Relaxed structures from a DFT study of an O vacancy holding one H in amorphous In-Sn-Zn oxide (In:Sn:Zn = 3:1:2)

They can include metastable forms and reference structures, such as a clean host or a free molecule. Learned potentials proposed many of the starting structures, and made any amorphous part.

A periodic cell (HIn30O84Sn10Zn20, charge +1), relaxed in r2SCAN:
145
Lattice="12.2497 0 0 0 12.2497 0 0 0 12.2497" pbc="T T T"
In 2.155 6.331 0.072
O 2.346 8.471 0.168
O 9.389 5.947 0.283
In 11.426 6.189 0.305
O 5.34 8.583 0.253
O 9.938 11.191 0.344
In 5.247 6.322 0.618
In 7.442 12.218 0.702
O 8.9 1.484 0.815
In 9.549 3.521 0.789
O 5.425 4.109 0.756
O 8.186 8.579 0.925
Sn 9.987 9.378 1.186
O 2.518 11.506 1.251
O 5.488 11.442 1.355
O 4.147 1.568 1.476
O 1.445 2.503 1.494
In 3.482 3.501 1.504
O 3.48 5.93 1.641
O 11.211 7.858 1.602
In 10.653 0.753 1.713
O 0.607 5.552 1.682
Zn 8.378 6.604 1.852
In 1.991 9.584 1.883
Zn 5.384 9.602 1.907
O 11.004 2.838 2.242
O 0.027 11.815 2.239
Zn 6.627 4.174 2.339
O 6.453 6.254 2.287
O 8.537 4.388 2.393
In 1.7 0.739 2.715
Sn 0.467 3.846 2.772
O 3.749 9.173 2.906
O 7.439 12.167 2.915
In 5.277 0.582 3.05
O 9.811 10.005 3.083
O 5.883 2.66 3.361
O 2.63 4.077 3.42
Zn 11.796 7.592 3.435
O 0.616 9.316 3.447
O 6.406 9.137 3.636
In 3.138 6.108 3.664
O 8.777 6.863 3.806
Zn 7.97 10.347 3.768
O 10.309 0.514 3.952
O 3.325 1.052 3.997
O 0.781 2.274 4.08
In 11.529 10.955 4.065
In 6.657 7.055 4.223
O 1.287 6.742 4.26
O 11.466 4.513 4.385
In 9.231 4.798 4.359
Zn 8.414 0.656 4.471
O 4.543 7.204 4.74
O 5.027 11.399 4.732
Sn 4.636 9.326 4.751
In 11.108 2.234 4.904
O 6.837 4.953 4.851
O 0.947 11.924 4.941
Zn 1.657 8.508 4.963
O 9.102 2.79 5.18
Sn 6.113 3.114 5.248
In 2.535 2.584 5.304
O 11.153 7.571 5.273
Zn 3.033 11.846 5.309
O 2.838 9.889 5.487
O 8.149 11.087 5.59
O 6.873 1.263 5.739
Zn 0.296 5.682 5.672
Zn 9.245 7.534 5.808
O 4.375 3.234 6.192
O 1.928 4.416 6.166
O 7.283 7.703 6.283
O 9.175 5.582 6.369
O 11.386 10.722 6.421
In 6.179 11.572 6.523
O 2.456 0.893 6.772
O 12.115 1.978 6.782
O 5.045 9.568 6.782
O 1.531 8.01 6.909
In 11.786 8.707 6.886
Sn 0.634 12.171 6.931
Zn 3.607 5.056 6.98
In 7.107 5.667 6.975
In 8.387 2.158 7.144
O 6.812 3.546 7.141
O 9.795 0.68 7.364
In 9.309 10.872 7.419
Zn 3.085 9.374 7.471
O 5.088 6.027 7.601
O 9.755 8.66 7.608
O 12.146 5.587 7.668
Zn 6.523 8.811 7.826
Zn 1.134 3.926 7.883
Zn 10.235 5.204 7.875
O 1.95 10.955 8.124
O 5.033 0.314 8.154
O 7.262 10.7 8.19
In 5.393 2.496 8.345
O 9.724 3.338 8.448
Sn 11.094 1.836 8.574
O 2.499 5.237 8.717
In 1.341 6.947 8.829
O 12.232 0.218 8.893
O 3.364 2.494 8.889
In 3.015 0.402 9
O 7.266 1.536 8.959
O 7.503 5.666 9.005
O 12.121 8.506 9.006
O 2.653 8.606 9.334
O 0.26 3.134 9.48
O 9.999 10.538 9.515
In 5.544 6.249 9.621
Zn 1.158 9.938 9.62
O 10.269 6.119 9.721
O 5.775 8.465 9.726
Sn 10.233 8.517 9.653
In 6.361 11.887 9.773
O 5.441 3.967 9.988
Zn 8.533 2.415 10.104
Zn 11.697 4.807 10.107
O 10.012 1.211 10.192
In 3.388 4.107 10.195
O 8.459 7.951 10.234
O 4.262 11.112 10.524
Sn 8.495 5.808 10.697
Sn 10.909 11.782 10.796
O 0.58 6.326 10.915
In 3.909 8.983 10.93
O 2.371 0.954 11.055
O 3.96 6.355 11.067
O 0.252 10.583 11.136
O 8.173 3.822 11.336
O 7.287 10.755 11.335
Sn 7.069 8.749 11.413
O 6.13 1.081 11.512
O 6.79 6.554 11.498
H 10.646 8.633 11.489
Zn 6.221 3.055 11.58
In 0.786 2.586 11.669
O 11.334 4.017 11.895
O 2.352 4.091 11.922
O 11.897 0.863 12.068
Zn 1.242 11.901 12.11
In 4.151 0.182 12.208

A periodic cell (HIn30O84Sn10Zn20, charge +1), relaxed in HSE06:
145
Lattice="12.2497 0 0 0 12.2497 0 0 0 12.2497" pbc="T T T"
In 2.159 6.343 0.048
O 2.373 8.471 0.168
O 9.395 5.935 0.287
In 11.42 6.212 0.292
O 5.361 8.579 0.255
O 10.012 11.152 0.358
In 5.252 6.316 0.62
In 7.431 12.243 0.724
O 8.933 1.459 0.814
In 9.55 3.516 0.792
O 5.406 4.099 0.789
O 8.205 8.579 0.926
O 2.51 11.495 1.188
Sn 9.969 9.392 1.255
O 5.484 11.475 1.378
O 4.036 1.548 1.505
O 1.421 2.545 1.457
In 3.457 3.516 1.473
O 3.471 5.955 1.619
O 11.19 7.877 1.592
In 10.698 0.768 1.706
O 0.583 5.557 1.669
Zn 8.372 6.577 1.858
In 2.01 9.597 1.867
Zn 5.39 9.617 1.901
O 11.009 2.845 2.221
O 6.444 6.244 2.293
O 0.073 11.877 2.274
Zn 6.615 4.166 2.372
O 8.532 4.363 2.397
In 1.776 0.788 2.611
Sn 0.456 3.857 2.76
O 3.756 9.236 2.906
O 7.437 12.169 2.922
In 5.258 0.579 3.067
O 9.82 10.017 3.13
O 5.896 2.622 3.377
O 2.605 4.097 3.377
Zn 11.81 7.61 3.43
O 0.628 9.334 3.418
In 3.123 6.112 3.636
O 6.407 9.13 3.649
O 8.753 6.827 3.816
Zn 7.957 10.364 3.804
O 10.318 0.522 3.942
O 3.302 1.035 4.003
O 0.785 2.275 4.045
In 11.558 10.99 4.059
In 6.643 7.039 4.23
O 1.292 6.753 4.253
O 11.455 4.501 4.369
In 9.216 4.772 4.364
Zn 8.419 0.671 4.47
O 4.528 7.217 4.694
Sn 4.645 9.34 4.744
O 5.032 11.41 4.747
In 11.125 2.227 4.887
O 6.821 4.923 4.859
Zn 1.651 8.523 4.957
O 0.937 11.898 4.998
O 9.12 2.772 5.191
In 2.507 2.572 5.293
Sn 6.092 3.095 5.259
O 11.145 7.577 5.269
Zn 2.997 11.839 5.306
O 2.857 9.88 5.484
O 8.137 11.103 5.62
Zn 0.291 5.677 5.658
O 6.87 1.27 5.761
Zn 9.235 7.5 5.807
O 4.341 3.262 6.116
O 1.899 4.392 6.162
O 7.268 7.666 6.284
O 9.152 5.553 6.369
O 11.365 10.72 6.449
In 6.177 11.579 6.537
O 2.428 0.911 6.78
O 12.074 1.937 6.771
O 5.058 9.572 6.765
O 1.502 8.038 6.901
In 11.753 8.709 6.882
Zn 3.606 5.003 6.991
In 7.092 5.645 6.987
Sn 0.616 12.159 6.951
In 8.38 2.153 7.147
O 6.788 3.524 7.151
O 9.758 0.668 7.41
In 9.3 10.868 7.44
Zn 3.082 9.382 7.464
O 5.086 5.989 7.628
O 9.739 8.66 7.631
O 12.129 5.596 7.662
Zn 6.525 8.815 7.821
Zn 1.106 3.95 7.883
Zn 10.218 5.195 7.88
O 1.969 10.98 8.127
O 5.041 0.325 8.184
O 7.25 10.707 8.204
In 5.443 2.495 8.419
O 9.72 3.313 8.446
Sn 11.082 1.817 8.57
O 2.474 5.252 8.713
In 1.334 6.963 8.802
O 12.228 0.217 8.888
In 3.013 0.463 8.941
O 3.409 2.544 8.854
O 7.275 1.528 8.995
O 7.503 5.669 9.016
O 12.114 8.496 8.981
O 2.665 8.6 9.334
O 0.241 3.126 9.469
O 9.998 10.534 9.536
In 5.56 6.259 9.631
Zn 1.158 9.925 9.585
O 10.251 6.09 9.721
O 5.79 8.458 9.74
Sn 10.24 8.52 9.668
In 6.357 11.867 9.799
O 5.442 3.974 10.024
Zn 8.568 2.41 10.113
Zn 11.694 4.811 10.112
O 10.043 1.2 10.209
In 3.393 4.138 10.174
O 8.469 7.947 10.263
O 4.326 11.084 10.569
Sn 8.496 5.811 10.707
Sn 10.921 11.767 10.804
O 0.578 6.33 10.919
In 3.925 8.987 10.928
O 2.423 0.961 10.995
O 3.975 6.341 11.066
O 0.265 10.585 11.102
O 8.183 3.82 11.344
H 10.732 8.527 11.426
Sn 7.081 8.752 11.422
O 7.301 10.76 11.371
O 6.127 1.093 11.548
O 6.796 6.548 11.512
Zn 6.234 3.077 11.604
In 0.76 2.611 11.652
O 11.326 4.019 11.893
O 2.352 4.09 11.887
Zn 1.288 11.913 12.009
O 11.932 0.858 12.051
In 4.167 0.188 12.204

A periodic cell (HIn30O84Sn10Zn20, net moment 1 μB), relaxed in r2SCAN:
145
Lattice="12.2497 0 0 0 12.2497 0 0 0 12.2497" pbc="T T T"
In 2.117 6.344 0.099
O 2.185 8.519 0.112
O 9.239 5.914 0.298
In 11.295 6.265 0.253
O 5.337 8.635 0.352
O 9.934 11.285 0.389
In 5.24 6.4 0.73
In 7.498 12.195 0.748
O 8.89 1.54 0.842
In 9.403 3.618 0.797
O 5.428 4.155 0.862
O 2.429 11.619 0.881
O 8.228 8.646 0.952
In 1.093 9.988 1.104
Sn 10.053 9.395 1.312
O 5.48 11.459 1.417
O 4.051 1.562 1.471
O 1.491 2.579 1.517
In 3.47 3.56 1.477
O 0.536 5.457 1.532
In 10.686 0.825 1.671
O 3.455 5.929 1.689
O 11.179 2.92 1.815
Zn 8.49 6.765 1.947
O 10.742 7.516 1.868
Zn 5.149 9.644 1.976
O 0.084 11.856 2.176
O 6.533 6.302 2.338
Zn 6.643 4.241 2.43
In 1.851 0.751 2.478
O 8.557 4.342 2.523
Sn 0.467 3.892 2.847
O 7.445 12.177 2.948
O 0.341 9.344 3.042
In 5.278 0.589 3.076
O 3.602 9.253 3.059
O 9.753 10.068 3.185
O 5.929 2.626 3.36
O 2.563 4.101 3.433
Zn 11.74 7.513 3.513
In 3.169 6.093 3.739
O 6.365 9.141 3.685
Zn 7.901 10.352 3.807
O 10.349 0.627 3.886
O 3.287 0.974 3.962
O 0.754 2.216 4.043
O 8.778 6.895 3.968
Zn 1.904 8.863 4.034
In 11.488 11.009 4.019
O 1.352 6.932 4.146
O 11.403 4.424 4.348
In 6.679 7.067 4.298
Zn 8.452 0.68 4.471
In 9.226 4.808 4.451
O 4.583 7.178 4.782
Sn 4.628 9.302 4.831
O 5.01 11.39 4.789
O 6.851 4.928 4.891
In 11.158 2.255 5.026
O 0.879 11.831 4.972
Zn 2.958 11.738 5.226
In 2.5 2.563 5.25
O 9.142 2.771 5.277
Sn 6.116 3.089 5.257
O 11.241 7.413 5.393
O 2.728 9.771 5.527
O 8.198 11.11 5.62
O 6.903 1.253 5.755
O 4.3 3.394 5.906
Zn 0.629 6.055 5.866
Zn 9.265 7.503 5.945
O 1.843 4.432 6.16
O 7.244 7.684 6.398
O 9.088 5.551 6.458
O 11.385 10.662 6.497
In 6.237 11.532 6.524
O 2.441 0.782 6.679
O 5.006 9.556 6.836
O 12.177 1.96 6.881
In 11.94 8.678 6.884
O 1.536 7.636 6.962
Sn 0.61 12.092 6.969
Zn 3.567 4.886 7.099
In 7.008 5.659 7.056
In 8.405 2.112 7.195
O 6.767 3.5 7.173
O 9.854 0.644 7.414
Zn 2.995 9.172 7.419
In 9.353 10.816 7.472
O 9.827 8.618 7.601
O 4.995 5.973 7.687
Zn 1.062 3.851 7.845
Zn 10.195 5.134 7.879
O 12.11 5.465 7.904
Zn 6.452 8.764 7.933
O 5.174 0.29 8.148
O 1.934 10.882 8.118
O 7.306 10.646 8.211
O 3.44 2.47 8.404
In 5.519 2.498 8.518
O 9.737 3.279 8.51
In 3.166 0.324 8.734
Sn 11.132 1.8 8.679
O 2.495 5.063 8.861
O 12.248 0.153 8.972
O 7.332 1.503 9.026
In 1.425 6.857 8.954
O 12.173 8.481 9.016
O 7.301 5.507 9.106
O 2.673 8.575 9.32
O 0.315 3.074 9.574
Sn 10.255 8.381 9.639
O 10.076 10.442 9.591
In 5.321 6.087 9.739
O 10.139 6.151 9.665
Zn 1.18 9.874 9.665
O 5.756 8.432 9.785
In 6.41 11.807 9.802
Zn 11.722 4.895 9.933
In 3.018 3.443 10.148
O 9.988 1.135 10.234
Zn 8.565 2.393 10.212
O 5.135 3.825 10.169
O 8.422 7.961 10.25
O 4.344 11.044 10.519
O 2.818 1.18 10.723
Sn 8.393 5.819 10.706
O 0.531 6.329 10.937
Sn 10.918 11.738 10.855
In 3.906 8.918 10.97
O 3.92 6.619 11.209
O 0.416 10.683 11.246
O 8.04 3.808 11.352
H 10.803 8.303 11.42
O 7.317 10.747 11.386
O 6.707 6.563 11.533
Sn 7.052 8.737 11.47
Zn 1.451 0.136 11.561
O 6.186 1.07 11.559
Zn 6.153 3.055 11.69
O 11.021 4.202 11.663
O 2.278 4.126 11.905
O 11.991 0.963 11.97
In 0.373 2.973 12.025
In 4.267 0.158 12.172

A periodic cell (HIn30O84Sn10Zn20, net moment 1 μB), relaxed in HSE06:
145
Lattice="12.2497 0 0 0 12.2497 0 0 0 12.2497" pbc="T T T"
In 2.125 6.351 0.09
O 2.204 8.52 0.113
O 9.245 5.898 0.315
In 11.296 6.258 0.27
O 5.361 8.617 0.365
O 9.985 11.287 0.382
In 5.251 6.39 0.74
O 8.898 1.528 0.836
In 9.401 3.61 0.803
O 2.428 11.627 0.817
In 7.488 12.21 0.763
O 5.41 4.147 0.898
O 8.253 8.65 0.953
In 1.096 10.003 1.053
Sn 10.075 9.394 1.309
O 5.476 11.482 1.441
O 4.007 1.562 1.46
O 1.482 2.602 1.503
In 3.447 3.571 1.461
O 0.536 5.449 1.531
In 10.704 0.822 1.637
O 3.453 5.937 1.675
O 11.184 2.908 1.773
O 10.747 7.515 1.871
Zn 8.488 6.778 1.954
Zn 5.181 9.648 1.978
O 0.122 11.889 2.154
In 1.897 0.769 2.397
O 6.531 6.295 2.35
Zn 6.631 4.228 2.465
O 8.546 4.289 2.529
Sn 0.448 3.884 2.83
O 7.448 12.172 2.95
O 0.37 9.364 2.996
In 5.266 0.58 3.093
O 3.631 9.293 3.063
O 9.778 10.064 3.179
O 5.939 2.584 3.384
O 2.533 4.123 3.408
Zn 11.755 7.541 3.517
In 3.165 6.097 3.719
O 6.382 9.136 3.714
O 10.356 0.624 3.846
Zn 7.921 10.362 3.826
O 3.26 0.956 3.94
O 0.746 2.221 4.021
O 8.759 6.856 3.978
Zn 1.929 8.889 4.005
In 11.512 11.029 3.951
O 1.374 6.957 4.15
O 11.351 4.37 4.296
In 6.671 7.051 4.311
In 9.197 4.771 4.449
Zn 8.449 0.701 4.463
O 4.576 7.189 4.745
Sn 4.642 9.316 4.828
O 5.011 11.404 4.807
O 6.841 4.893 4.897
In 11.148 2.241 4.988
O 0.848 11.781 5
In 2.473 2.58 5.206
Zn 2.923 11.741 5.214
O 9.127 2.72 5.274
Sn 6.093 3.069 5.273
O 11.246 7.431 5.398
O 2.75 9.774 5.519
O 8.19 11.12 5.642
O 6.879 1.252 5.783
O 4.266 3.435 5.801
Zn 0.688 6.11 5.89
Zn 9.263 7.462 5.95
O 1.811 4.419 6.17
O 7.233 7.638 6.407
O 9.075 5.512 6.454
In 6.234 11.537 6.539
O 11.37 10.659 6.572
O 2.39 0.829 6.65
O 12.102 1.887 6.846
O 5.02 9.554 6.823
In 11.903 8.681 6.906
O 1.515 7.674 6.985
Sn 0.573 12.087 6.97
In 7.002 5.629 7.072
In 8.391 2.098 7.198
O 6.741 3.478 7.185
Zn 3.576 4.783 7.152
Zn 2.995 9.196 7.415
O 9.801 0.625 7.473
In 9.339 10.81 7.495
O 9.806 8.604 7.626
O 4.999 5.911 7.722
Zn 1.026 3.907 7.856
Zn 10.177 5.132 7.895
O 12.089 5.513 7.926
Zn 6.454 8.761 7.931
O 1.953 10.932 8.103
O 5.165 0.29 8.181
O 7.289 10.647 8.223
O 3.509 2.569 8.354
O 9.725 3.262 8.495
In 3.146 0.426 8.632
In 5.568 2.495 8.597
Sn 11.114 1.79 8.667
O 2.459 5.082 8.88
O 12.242 0.16 8.97
In 1.421 6.888 8.966
O 12.163 8.49 9.024
O 7.339 1.483 9.054
O 7.315 5.513 9.123
O 2.679 8.593 9.327
O 0.284 3.078 9.529
Zn 1.184 9.896 9.627
O 10.075 10.438 9.61
O 10.122 6.149 9.68
Sn 10.251 8.383 9.656
In 5.347 6.102 9.753
O 5.773 8.414 9.801
In 6.389 11.771 9.827
Zn 11.725 4.915 9.942
In 3.037 3.467 10.132
Zn 8.584 2.384 10.219
O 5.141 3.825 10.209
O 10.022 1.145 10.254
O 8.433 7.957 10.291
O 2.858 1.179 10.633
O 4.417 10.994 10.601
Sn 8.398 5.82 10.728
Sn 10.933 11.739 10.848
O 0.532 6.346 10.958
In 3.921 8.907 10.982
O 3.937 6.614 11.215
O 0.427 10.693 11.22
O 8.051 3.805 11.359
H 10.817 8.29 11.414
O 7.329 10.745 11.416
Zn 1.477 0.148 11.477
Sn 7.062 8.738 11.488
O 6.184 1.072 11.584
O 6.716 6.554 11.55
Zn 6.164 3.063 11.727
O 11.026 4.211 11.664
O 12.032 0.971 11.942
O 2.269 4.113 11.882
In 0.358 2.979 12.021
In 4.28 0.153 12.172

A periodic cell (HIn30O84Sn10Zn20, charge -1), relaxed in r2SCAN:
145
Lattice="12.2497 0 0 0 12.2497 0 0 0 12.2497" pbc="T T T"
In 2.124 6.348 0.112
O 2.165 8.525 0.131
O 9.233 5.905 0.265
In 11.295 6.283 0.261
O 5.358 8.622 0.359
O 9.768 11.417 0.404
In 5.267 6.395 0.738
In 7.535 12.173 0.726
In 9.401 3.67 0.794
O 8.821 1.635 0.892
O 5.455 4.16 0.873
O 8.329 8.666 0.911
O 2.351 11.601 0.919
In 0.91 9.956 1.053
Sn 10.206 9.402 1.299
O 4.144 1.58 1.425
O 5.477 11.436 1.407
O 1.513 2.545 1.538
In 3.487 3.541 1.483
O 0.565 5.439 1.51
In 10.603 0.862 1.699
O 3.479 5.925 1.694
O 11.188 2.942 1.816
Zn 8.563 6.825 1.961
O 10.665 7.378 1.956
Zn 5.146 9.632 1.98
O 12.23 11.87 2.189
O 6.582 6.327 2.33
Zn 6.675 4.254 2.435
In 1.747 0.703 2.54
O 8.586 4.383 2.542
Sn 0.484 3.901 2.85
O 7.442 12.166 2.935
In 5.288 0.595 3.042
O 3.629 9.185 3.074
O 0.317 9.338 3.133
O 9.754 10.055 3.18
O 5.947 2.633 3.362
O 2.58 4.102 3.434
Zn 11.728 7.493 3.542
In 3.183 6.107 3.736
O 6.371 9.139 3.695
Zn 7.921 10.328 3.78
O 10.319 0.648 3.922
O 3.286 0.977 3.916
O 8.773 6.929 4.031
Zn 1.913 8.87 4.024
In 11.454 11 4.046
O 0.746 2.228 4.051
O 1.362 6.919 4.151
O 11.418 4.44 4.349
In 6.684 7.069 4.301
Zn 8.432 0.643 4.481
In 9.242 4.846 4.466
O 4.598 7.162 4.811
Sn 4.639 9.293 4.843
O 5.015 11.393 4.784
O 6.844 4.936 4.896
O 0.891 11.86 4.922
In 11.141 2.285 5.029
In 2.516 2.567 5.23
Zn 2.991 11.746 5.211
O 9.136 2.822 5.3
Sn 6.134 3.087 5.258
O 11.254 7.375 5.432
O 2.741 9.782 5.52
O 8.195 11.089 5.618
O 6.919 1.247 5.758
O 4.316 3.372 5.915
Zn 0.642 6.05 5.873
Zn 9.257 7.518 5.971
O 1.864 4.431 6.156
O 7.23 7.69 6.428
O 9.081 5.562 6.476
O 11.404 10.667 6.456
In 6.239 11.527 6.526
O 2.464 0.794 6.651
O 5.011 9.561 6.846
O 12.187 2.008 6.859
In 11.965 8.685 6.865
Sn 0.633 12.112 6.922
O 1.567 7.64 6.964
Zn 3.57 4.88 7.1
In 6.999 5.662 7.058
In 8.415 2.116 7.199
O 6.766 3.497 7.176
O 9.872 0.643 7.387
Zn 3.004 9.174 7.421
In 9.359 10.823 7.474
O 9.836 8.646 7.588
O 4.987 5.969 7.695
Zn 1.071 3.841 7.837
Zn 10.22 5.116 7.859
O 12.132 5.461 7.894
Zn 6.454 8.765 7.959
O 1.953 10.879 8.074
O 5.162 0.287 8.151
O 7.308 10.656 8.213
O 3.431 2.462 8.414
In 5.515 2.497 8.524
O 9.756 3.268 8.506
In 3.146 0.324 8.741
Sn 11.16 1.794 8.665
O 0.06 0.177 8.89
O 2.503 5.061 8.867
O 7.336 1.503 9.016
In 1.438 6.862 8.959
O 12.179 8.484 8.986
O 7.28 5.484 9.103
O 2.666 8.59 9.334
O 0.326 3.076 9.575
O 10.132 6.124 9.622
Sn 10.26 8.366 9.624
Zn 1.162 9.907 9.624
O 10.082 10.439 9.607
In 5.314 6.086 9.747
O 5.746 8.426 9.797
In 6.39 11.805 9.805
Zn 11.731 4.894 9.935
O 9.99 1.125 10.196
Zn 8.572 2.393 10.205
In 3.006 3.434 10.158
O 5.127 3.809 10.185
O 8.409 7.952 10.195
O 4.312 11.037 10.524
O 2.798 1.172 10.734
Sn 8.396 5.811 10.68
O 0.551 6.315 10.931
Sn 10.839 11.739 10.929
In 3.897 8.914 10.993
O 3.923 6.618 11.222
O 0.383 10.732 11.18
O 8.034 3.805 11.331
H 10.831 8.134 11.339
O 7.291 10.727 11.361
O 6.186 1.041 11.54
O 6.716 6.56 11.524
Sn 7.084 8.723 11.48
Zn 1.421 0.149 11.59
Zn 6.154 3.025 11.707
O 11.034 4.211 11.664
O 2.287 4.113 11.925
O 11.954 0.976 11.983
In 0.371 2.977 12.065
In 4.238 0.129 12.185

A periodic cell (HIn30O84Sn10Zn20, charge -1), relaxed in HSE06:
145
Lattice="12.2497 0 0 0 12.2497 0 0 0 12.2497" pbc="T T T"
In 2.13 6.358 0.105
O 2.18 8.525 0.132
O 9.242 5.893 0.28
In 11.297 6.271 0.285
O 5.382 8.608 0.372
O 9.8 11.426 0.402
In 5.275 6.385 0.747
In 7.546 12.184 0.741
In 9.399 3.659 0.8
O 2.353 11.59 0.828
O 8.842 1.623 0.89
O 5.433 4.141 0.909
O 8.358 8.671 0.912
In 0.903 9.961 1.008
Sn 10.234 9.4 1.3
O 4.035 1.552 1.437
O 5.479 11.461 1.431
O 1.493 2.58 1.514
In 3.461 3.552 1.462
O 0.567 5.436 1.513
In 10.638 0.859 1.678
O 3.478 5.935 1.681
O 11.188 2.934 1.783
Zn 8.566 6.835 1.969
O 10.675 7.382 1.96
Zn 5.179 9.638 1.982
O 0.043 11.91 2.178
O 6.578 6.318 2.34
In 1.84 0.727 2.411
Zn 6.662 4.242 2.471
O 8.572 4.337 2.545
Sn 0.463 3.892 2.832
O 7.449 12.159 2.937
In 5.277 0.578 3.063
O 3.657 9.239 3.08
O 0.347 9.355 3.111
O 9.785 10.054 3.178
O 5.953 2.584 3.379
O 2.555 4.117 3.405
Zn 11.744 7.523 3.549
In 3.18 6.1 3.72
O 6.39 9.134 3.723
Zn 7.947 10.338 3.8
O 10.331 0.641 3.886
O 3.259 0.949 3.906
O 0.742 2.233 4.024
O 8.754 6.888 4.04
Zn 1.941 8.884 4.005
In 11.49 11.021 3.99
O 1.386 6.936 4.157
O 11.369 4.393 4.301
In 6.675 7.052 4.311
Zn 8.434 0.667 4.471
In 9.216 4.807 4.462
O 4.592 7.174 4.77
Sn 4.654 9.309 4.84
O 5.017 11.406 4.804
O 6.83 4.897 4.895
In 11.139 2.27 4.99
O 0.865 11.823 4.971
In 2.484 2.575 5.189
Zn 2.949 11.744 5.203
O 9.128 2.77 5.291
Sn 6.108 3.063 5.268
O 11.257 7.386 5.439
O 2.764 9.781 5.518
O 8.188 11.102 5.639
O 6.9 1.246 5.78
O 4.28 3.407 5.806
Zn 0.695 6.1 5.897
Zn 9.253 7.475 5.979
O 1.831 4.412 6.166
O 7.218 7.641 6.438
O 9.063 5.519 6.471
O 11.386 10.663 6.519
In 6.238 11.533 6.54
O 2.418 0.839 6.636
O 12.12 1.949 6.828
O 5.026 9.559 6.833
In 11.925 8.688 6.885
Sn 0.596 12.11 6.933
O 1.54 7.675 6.987
In 6.989 5.629 7.071
In 8.404 2.103 7.197
O 6.74 3.473 7.182
Zn 3.575 4.766 7.154
O 9.825 0.627 7.442
Zn 3.002 9.196 7.42
In 9.347 10.818 7.489
O 9.812 8.633 7.613
O 4.987 5.899 7.728
Zn 1.027 3.891 7.845
Zn 10.196 5.119 7.878
O 12.106 5.504 7.916
Zn 6.457 8.763 7.957
O 1.972 10.926 8.068
O 5.16 0.292 8.186
O 7.292 10.659 8.225
O 3.508 2.564 8.363
O 9.74 3.254 8.493
In 3.134 0.424 8.64
In 5.57 2.497 8.604
Sn 11.141 1.787 8.652
O 0.059 0.193 8.887
O 2.46 5.078 8.885
O 7.348 1.488 9.042
In 1.427 6.89 8.971
O 12.163 8.493 8.994
O 7.292 5.491 9.119
O 2.669 8.604 9.343
O 0.292 3.082 9.537
O 10.114 6.126 9.639
Sn 10.251 8.377 9.64
Zn 1.163 9.924 9.59
O 10.073 10.443 9.621
In 5.34 6.109 9.758
O 5.76 8.407 9.81
In 6.371 11.771 9.831
Zn 11.731 4.918 9.946
In 3.028 3.462 10.14
O 10.023 1.14 10.216
Zn 8.597 2.399 10.201
O 5.136 3.811 10.224
O 8.412 7.951 10.229
O 2.836 1.171 10.64
O 4.386 10.988 10.598
Sn 8.399 5.815 10.701
Sn 10.843 11.743 10.928
O 0.545 6.338 10.955
In 3.908 8.904 11.006
O 0.376 10.74 11.15
O 3.939 6.613 11.228
O 8.046 3.806 11.339
H 10.828 8.149 11.336
O 7.304 10.727 11.39
Zn 1.443 0.149 11.486
O 6.724 6.553 11.542
Sn 7.095 8.725 11.501
O 6.184 1.043 11.572
Zn 6.172 3.034 11.737
O 11.038 4.219 11.668
O 2.28 4.105 11.897
O 11.996 0.98 11.956
In 0.357 2.979 12.046
In 4.254 0.119 12.184
